Relaxed surfaces of LiO2H3 (Ama2)

Miller indices refer to the conventional cell with roughly a = 6.7 Å, b = 8.4 Å, c = 3.1 Å. A slab's termination, or an adsorbate's site, needn't be the most stable one. Unless it was free, the lattice is the bulk crystal's, which may come from another functional.

A (110) slab (24 H, 8 Li and 16 O atoms), relaxed in r2SCAN+rVV10:
48
Lattice="3.1222 0 0 0 10.7514 0 0 0 24.0242" pbc="T T F"
H 1.577 10.217 7.024
Li 0.124 3.911 7.772
H 2.026 1.997 7.946
H 1.625 5.951 7.879
H 0.366 7.545 7.905
H 1.496 8.935 8.036
O 1.591 10.032 7.968
O 1.699 4.971 8.082
O 1.302 7.588 8.144
O 2.964 2.115 8.157
Li 0.025 0.204 8.746
H 1.562 5.03 9.108
H 2.977 2.488 9.67
Li 1.444 7.262 10.039
H 0.308 5.332 10.58
O 1.276 5.33 10.57
H 2.989 9.073 10.649
O 3.02 2.573 10.69
H 1.886 10.692 10.664
O 2.854 10.669 10.697
H 3.002 1.6 10.902
O 3.019 8.08 10.851
Li 1.46 3.506 11.362
H 2.992 8.123 11.841
H 1.431 5.915 12.183
Li 3.021 10.531 12.662
H 1.441 1.686 13.122
O 1.457 5.957 13.174
O 1.459 0.713 13.334
O 1.293 3.369 13.327
H 0.324 3.346 13.36
H 1.427 4.964 13.375
H 1.869 8.705 13.444
O 2.838 8.707 13.454
Li 3.005 6.776 13.986
H 1.416 0.798 14.354
H 0.001 9.008 14.916
Li 1.587 3.083 15.278
O 1.402 1.171 15.867
O 2.863 6.45 15.88
O 0.138 9.066 15.942
H 3.057 5.103 15.988
H 0.464 1.289 16.078
O 0.03 4.005 16.056
H 1.927 6.492 16.119
H 0.063 8.086 16.145
Li 1.685 10.126 16.252
H 0.016 3.821 17

A (011) slab (24 H, 8 Li and 16 O atoms), relaxed in r2SCAN+rVV10 with the first 24 atoms held:
48
Lattice="4.4835 0 0 0 6.7031 0 0 0 24.6617" pbc="T T F"
H 3.816 0 9.957
H 3.816 3.352 9.957
O 1.505 1.676 10.37
H 2.135 0.916 10.552
H 2.135 2.436 10.552
Li 2.448 5.027 10.71
O 3.478 0 10.865
O 3.478 3.352 10.865
Li 4.359 1.676 11.42
H 0.216 4.267 11.505
H 0.216 5.787 11.505
O 0.813 5.027 11.778
H 2.728 0 12.884
H 2.728 3.352 12.884
O 0.418 1.676 13.297
H 1.048 0.916 13.479
H 1.048 2.436 13.479
Li 1.361 5.027 13.637
O 2.391 0 13.792
O 2.391 3.352 13.792
Li 3.272 1.676 14.347
H 3.613 4.267 14.432
H 3.613 5.787 14.432
O 4.209 5.027 14.705
H 0.566 0.101 6.971
H 0.566 3.25 6.971
O 2.602 1.676 7.397
H 3.225 0.924 7.541
H 3.225 2.428 7.541
O 0.186 3.374 7.848
O 0.186 6.681 7.848
Li 3.784 5.027 8.001
Li 1.009 1.676 8.503
H 1.449 4.261 8.472
H 1.449 5.794 8.472
O 2.043 5.027 8.73
H 1.578 3.413 15.786
H 1.578 6.642 15.786
O 3.733 1.676 16.234
H 4.381 0.908 16.4
H 4.381 2.443 16.4
O 1.196 0.03 16.667
O 1.196 3.322 16.667
Li 0.227 5.027 16.729
Li 2.037 1.676 17.116
H 2.48 4.275 17.463
H 2.48 5.78 17.463
O 3.071 5.027 17.69

A (001) slab (42 H, 14 Li and 28 O atoms), relaxed in r2SCAN+rVV10 with the first 36 atoms held:
84
Lattice="6.7031 0 0 0 8.406 0 0 0 24.6183" pbc="T T F"
H 0 0 10.152
H 3.352 0 10.152
O 0 0 11.121
O 3.352 0 11.121
Li 5.027 1.019 11.335
H 0.916 1.368 11.295
H 2.436 1.368 11.295
O 1.676 2.022 11.344
O 5.027 6.384 11.344
H 4.267 7.038 11.295
H 5.787 7.038 11.295
Li 1.676 7.387 11.335
H 0 4.203 11.713
H 3.352 4.203 11.713
O 0 4.203 12.682
O 3.352 4.203 12.682
O 5.027 2.181 12.905
H 4.267 2.835 12.857
H 5.787 2.835 12.857
Li 1.676 3.184 12.896
Li 5.027 5.222 12.896
H 0.916 5.571 12.857
H 2.436 5.571 12.857
O 1.676 6.225 12.905
H 0 0 13.274
H 3.352 0 13.274
O 0 0 14.243
O 3.352 0 14.243
H 0.916 1.368 14.418
H 2.436 1.368 14.418
H 4.267 7.038 14.418
H 5.787 7.038 14.418
Li 5.027 1.019 14.457
O 1.676 2.022 14.466
O 5.027 6.384 14.466
Li 1.676 7.387 14.457
H 0 0 6.88
H 3.352 0 6.88
O 0 0 7.843
O 3.352 0 7.843
H 0.92 1.538 8.023
H 2.431 1.538 8.023
H 4.272 6.868 8.023
H 5.783 6.868 8.023
O 1.676 2.158 8.133
O 5.027 6.248 8.133
Li 5.027 0.737 8.4
Li 1.676 7.669 8.4
H 0 4.203 8.58
H 3.352 4.203 8.58
O 0 4.203 9.545
O 3.352 4.203 9.545
O 5.027 2.162 9.652
H 4.265 2.82 9.67
H 5.789 2.82 9.67
H 0.914 5.586 9.67
H 2.438 5.586 9.67
O 1.676 6.244 9.652
Li 1.676 3.2 9.796
Li 5.027 5.206 9.796
H 0 4.203 14.778
H 3.352 4.203 14.778
O 0 4.203 15.741
O 3.352 4.203 15.741
O 5.027 2.194 16.046
H 4.263 2.85 15.992
H 5.792 2.85 15.992
H 0.911 5.556 15.992
H 2.441 5.556 15.992
O 1.676 6.212 16.046
Li 1.676 3.249 16.129
Li 5.027 5.157 16.129
H 0 0 16.373
H 3.352 0 16.373
O 0 0 17.339
O 3.352 0 17.339
Li 5.027 0.875 17.501
Li 1.676 7.531 17.501
H 0.924 1.476 17.611
H 2.427 1.476 17.611
O 1.676 2.115 17.638
O 5.027 6.291 17.638
H 4.276 6.93 17.611
H 5.779 6.93 17.611

A (100) slab (24 H, 8 Li and 16 O atoms), relaxed in r2SCAN+rVV10:
48
Lattice="4.4835 0 0 2.3093 5.8537 0 0 0 27.4662" pbc="T T F"
O 4.684 4.684 7.387
H 4.108 3.909 7.665
H 4.185 5.428 7.771
H 2.813 2.225 7.976
Li 1.988 4.524 7.992
O 3.05 3.004 8.487
H 4.422 1.071 8.552
O 0.268 0.211 8.837
H 4.718 3.523 9.512
H 1.374 0.605 9.761
Li 2.431 2.721 10.316
O 5.252 3.762 10.292
Li 5.938 5.647 10.429
O 2.028 0.853 10.523
H 4.559 3.618 11.041
H 1.438 0.653 11.291
O 3.362 3.372 11.953
H 3.011 4.274 12.013
H 4.111 1.194 12.078
O 4.437 0.286 12.161
H 2.101 2.648 12.874
H 5.553 5.586 13.071
O 1.531 2.385 13.646
Li 4.381 3.456 13.656
Li 0.985 0.529 13.81
O 4.928 5.312 13.82
H 2.157 2.659 14.395
H 5.498 5.575 14.592
O 3.35 3.213 15.305
H 3.024 4.121 15.388
O 4.449 0.445 15.513
H 4.098 1.347 15.453
H 4.835 3.58 16.176
H 1.163 0.691 16.425
O 5.425 3.78 16.943
Li 2.541 2.72 17.037
O 1.855 0.835 17.174
Li 5.827 5.648 17.151
H 4.77 3.532 17.705
H 1.322 0.596 17.954
O 3.665 3.138 18.629
H 3.335 3.998 18.914
O 4.137 0.077 18.979
Li 3.075 1.597 19.475
H 6.209 5.152 19.49
H 5.273 2.501 19.695
H 0.711 0.982 19.801
O 1.288 1.757 20.079
